Relaxed structures: Fm-3m BaF2(110) on I-42d CuInS2(110)

3 cells of BaF2(110) on 2 of CuInS2(110), with [1-1-2] along [1-10]; the film is strained by +4.1% and +3.1% in the plane and −3.2% along its normal. The learned potential PET-MAD placed the film on the substrate, for up to three pairs of terminations. DFT then relaxed up to 6 Å on each side of the interface, with the rest of the substrate held and the rest of the film rigid, and the same atoms of each slab alone.

The interface (27 Ba, 24 Cu, 54 F, 24 In and 48 S atoms), relaxed in r2SCAN+rVV10:
177
Lattice="4.4591 6.3681 0 -9.0945 6.3681 0 0 0 56" pbc="T T F"
S 1.046 3.769 7.4
S -1.272 10.137 7.4
S -1.075 0.843 7.524
S -3.393 7.211 7.524
In -5.427 5.997 8.133
In 1.35 5.997 8.133
Cu -0.854 2.984 8.2
Cu -3.172 9.352 8.2
Cu -4.719 3.312 9.382
Cu 2.058 3.312 9.382
S -2.435 3.916 9.47
In -9.027 6.399 9.549
In -2.251 6.399 9.549
S -4.753 10.284 9.47
S -6.765 7.344 9.69
S 0.012 7.344 9.69
S -5.639 4.064 11.375
S 1.138 4.064 11.375
In -1.183 3.179 11.484
Cu -5.688 6.367 11.484
Cu 1.089 6.367 11.484
In -3.501 9.547 11.484
S -3.504 7.072 11.609
S 3.273 7.072 11.609
S -6.908 7.072 13.321
S -0.131 7.072 13.321
Cu 0 0 13.434
In -4.547 3.184 13.434
In 2.229 3.184 13.434
Cu -2.318 6.368 13.434
S -2.231 4.072 13.547
S -4.549 10.441 13.547
S -1.072 0.888 15.264
S -3.39 7.256 15.264
Cu -1.159 3.184 15.377
In -5.706 6.368 15.377
In 1.071 6.368 15.377
Cu -3.477 9.552 15.377
S 1.028 3.888 15.49
S -1.29 10.256 15.49
S -2.36 3.888 17.208
S -4.678 10.256 17.208
In 0 0 17.321
Cu -4.547 3.184 17.321
Cu 2.23 3.184 17.321
In -2.318 6.368 17.321
S -6.778 7.256 17.434
S -0.001 7.257 17.434
S -5.619 4.072 19.151
S 1.157 4.073 19.151
In -1.159 3.184 19.264
Cu -5.706 6.368 19.264
Cu 1.071 6.368 19.264
In -3.477 9.552 19.264
S -3.519 7.072 19.377
S 3.257 7.072 19.377
S -6.908 7.072 21.095
S -0.131 7.072 21.095
Cu 0 0 21.208
In -4.547 3.184 21.208
In 2.23 3.184 21.208
Cu -2.318 6.368 21.208
S -2.231 4.072 21.321
S -4.549 10.441 21.321
S -1.072 0.888 23.039
S -3.39 7.256 23.039
Cu -1.159 3.184 23.151
In -5.706 6.368 23.151
In 1.071 6.368 23.151
Cu -3.477 9.552 23.151
S 1.028 3.888 23.264
S -1.29 10.256 23.264
S -2.351 3.877 24.967
S -4.698 10.254 24.957
Cu 2.2 3.206 25.137
In -2.309 6.353 25.08
In 4.456 6.363 25.085
Cu -0.072 9.528 25.086
S 0.008 7.236 25.236
S -6.786 7.27 25.215
S -5.573 4.109 26.911
In -1.128 3.172 27.012
S 1.177 4.096 27.014
In -3.398 9.559 26.95
Cu -5.808 6.391 27.111
S -3.562 7.091 27.113
S 3.189 7.069 27.122
Cu 0.919 6.402 27.209
Cu -8.666 6.284 28.307
Cu -1.893 6.317 28.367
In -4.482 3.166 28.929
In -6.674 9.413 28.898
S -2.215 4.152 28.996
S -4.452 10.472 28.989
S -6.736 7.007 29.104
S -0.008 7.112 29.169
F -1.046 10.077 30.685
F 1.814 3.565 30.828
Ba -3.665 12.053 31.701
Ba -0.614 3.844 31.796
F -2.794 5.318 31.833
Ba -2.07 7.78 31.761
F -0.654 1.227 32.07
F -3.809 9.627 32.237
F -0.148 6.243 32.396
F -6.521 6.36 33.599
F 1.118 4.09 33.823
Ba -4.244 4.766 33.816
Ba 1.829 6.904 33.772
F -0.611 8.656 33.758
Ba -5.754 9.024 33.801
F -5.147 11.629 33.845
F -2.087 3.171 33.878
F -3.622 7.337 33.906
F -1.116 1.075 35.936
Ba -0.442 3.716 35.911
F -5.804 4.269 35.936
F -2.691 5.303 35.912
Ba -8.011 5.838 35.907
F 0.266 6.378 35.892
Ba -1.996 7.958 35.901
F -7.272 8.433 35.912
F -4.259 9.562 35.897
F -1.98 3.177 38.026
F 1.084 4.253 38.025
Ba -4.223 4.777 38.025
F -6.465 6.376 38.025
Ba 1.782 6.9 38.025
F -3.525 7.423 38.026
F -0.461 8.499 38.025
Ba -5.768 9.022 38.025
F -5.07 11.668 38.026
F -1.146 1.069 40.133
Ba -0.448 3.715 40.133
F -5.755 4.239 40.133
F -2.691 5.314 40.133
Ba -7.997 5.838 40.133
F 0.25 6.362 40.133
Ba -1.993 7.961 40.133
F -7.3 8.484 40.133
F -4.236 9.56 40.133
F -1.98 3.177 42.241
F 1.084 4.253 42.24
Ba -4.223 4.777 42.24
F -6.465 6.376 42.24
Ba 1.782 6.9 42.24
F -3.525 7.423 42.241
F -0.461 8.499 42.24
Ba -5.768 9.022 42.24
F -5.07 11.668 42.241
Ba -0.449 3.717 44.338
Ba -7.998 5.84 44.338
Ba -1.994 7.963 44.338
F -1.142 1.069 44.375
F -5.751 4.237 44.376
F -2.687 5.314 44.375
F 0.253 6.36 44.376
F -7.296 8.482 44.376
F -4.232 9.56 44.375
F -1.979 3.171 46.468
F 1.085 4.25 46.465
F -6.465 6.373 46.465
F -3.524 7.417 46.468
F -0.461 8.495 46.465
F -5.07 11.662 46.468
Ba -4.222 4.773 46.567
Ba 1.782 6.896 46.567
Ba -5.767 9.019 46.567
Ba -0.446 3.709 48.428
Ba -7.996 5.832 48.428
Ba -1.992 7.955 48.428
F -0.991 1.11 48.503
F -5.897 4.184 48.504
F -2.536 5.355 48.503
F 0.107 6.307 48.504
F -7.442 8.429 48.504
F -4.081 9.601 48.503

The strained slab of Fm-3m BaF2(110) alone (27 Ba and 54 F atoms), relaxed in r2SCAN+rVV10:
81
Lattice="4.4591 6.3681 0 -9.0945 6.3681 0 0 0 30.24" pbc="T T F"
F -0.976 1.137 6.762
Ba -0.414 3.741 6.828
F -5.851 4.22 6.759
F -2.522 5.382 6.763
Ba -7.964 5.864 6.828
F 0.152 6.344 6.76
Ba -1.959 7.987 6.828
F -7.398 8.466 6.761
F -4.067 9.628 6.763
Ba -4.191 4.802 8.707
Ba 1.814 6.925 8.707
Ba -5.734 9.048 8.708
F -1.948 3.2 8.794
F 1.118 4.281 8.795
F -6.431 6.402 8.794
F -3.494 7.446 8.794
F -0.427 8.526 8.795
F -5.039 11.692 8.794
F -1.108 1.097 10.893
Ba -0.417 3.742 10.926
F -5.729 4.263 10.892
F -2.654 5.343 10.893
Ba -7.967 5.865 10.926
F 0.276 6.386 10.892
Ba -1.963 7.987 10.926
F -7.274 8.508 10.892
F -4.2 9.587 10.892
F -1.95 3.205 13.017
F 1.114 4.28 13.016
Ba -4.193 4.804 13.016
F -6.436 6.403 13.016
Ba 1.811 6.927 13.016
F -3.496 7.45 13.017
F -0.432 8.526 13.016
Ba -5.738 9.05 13.016
F -5.041 11.696 13.017
F -1.116 1.096 15.123
Ba -0.418 3.743 15.124
F -5.725 4.266 15.124
F -2.661 5.342 15.123
Ba -7.968 5.865 15.124
F 0.279 6.389 15.124
Ba -1.964 7.988 15.124
F -7.27 8.512 15.124
F -4.206 9.587 15.123
F -1.95 3.205 17.232
F 1.114 4.28 17.231
Ba -4.193 4.804 17.231
F -6.436 6.403 17.231
Ba 1.811 6.927 17.231
F -3.496 7.45 17.232
F -0.432 8.526 17.231
Ba -5.738 9.05 17.231
F -5.041 11.696 17.232
Ba -0.42 3.744 19.329
Ba -7.969 5.867 19.329
Ba -1.965 7.99 19.329
F -1.112 1.096 19.366
F -5.721 4.264 19.367
F -2.658 5.341 19.366
F 0.283 6.387 19.367
F -7.266 8.51 19.367
F -4.203 9.587 19.366
F -1.95 3.199 21.459
F 1.114 4.277 21.456
F -6.435 6.4 21.456
F -3.495 7.444 21.459
F -0.431 8.523 21.456
F -5.04 11.69 21.459
Ba -4.193 4.801 21.558
Ba 1.812 6.923 21.558
Ba -5.738 9.046 21.558
Ba -0.417 3.737 23.419
Ba -7.966 5.859 23.419
Ba -1.962 7.982 23.419
F -0.962 1.137 23.494
F -5.867 4.211 23.495
F -2.507 5.382 23.494
F 0.137 6.334 23.495
F -7.412 8.457 23.495
F -4.052 9.628 23.494
